K5NaO2S (Cm)

K5NaO2S was derived from K6O2Se (P-31m; itself a constructed crystal) by replacing Se by S, then replacing 16.7% of the K by Na in an ordered pattern.

How was it computed?
The geometry is from PBEsol (our DFT code, 420 eV cutoff) under symmetry constraints. Single-point runs followed with the hybrid HSE06 (Quantum ESPRESSO).

Computing times, on virtual CPUs of a shared AMD EPYC server
Method | k-points | One run
PBEsol (our DFT code) | 4×4×4 | 46 s on 1 CPU
HSE06 (Quantum ESPRESSO) | 2×2×2 | not given
One run is the wall time to compute the 9-atom cell from scratch, at fixed geometry with those k-points, plus any analysis of its bands, orbitals and charges, which differs between methods.

The formation energy's elemental references include the S8 molecule.

Where are the atoms?
The crystal is monoclinic, Cm (No. 8), with a = 6.860 Å, b = 11.377 Å, c = 6.386 Å, β = 94.7°. Its sites are O 4b (0.003, 0.3372, 0.003); Na 2a (0.625, 0, 0.176); K 2a (0.339, 0, 0.778), 4b (0.218, 0.1987, 0.240), 4b (0.317, 0.3289, 0.805); S 2a (0.959, 0, 0.450). K has 2 O at 2.55 to 2.60 and 1 S at 3.20 to 3.24 Å; Na has 2 O at 2.28 and 1 S at 2.77 Å.

What is known of its stability?
At 0 K, PBEsol finds no imaginary vibration at the zone centre.

What does the calculation predict?
Property | Method and value
Band gap (eV) | PBEsol gives 1.03, HSE06 gives 2.13
Formation energy (eV/atom) | PBEsol gives −1.050
Volume per atom (Å³) | PBEsol gives 27.60
Bulk modulus (GPa) | PBEsol gives 16
Harmonic-mean electron mass (m_e) | PBEsol gives 0.362
Shear modulus (GPa) | PBEsol gives 8
Debye temperature from elasticity (K) | PBEsol gives 219

In PBEsol the gap is nearly direct; the valence edge is mainly O p; the conduction edge is mainly K s. LDA in the program VASP has no result, as it relaxes the crystal to another structure. Local-orbital LDA in the program SIESTA has no result, as it relaxes the crystal to another structure.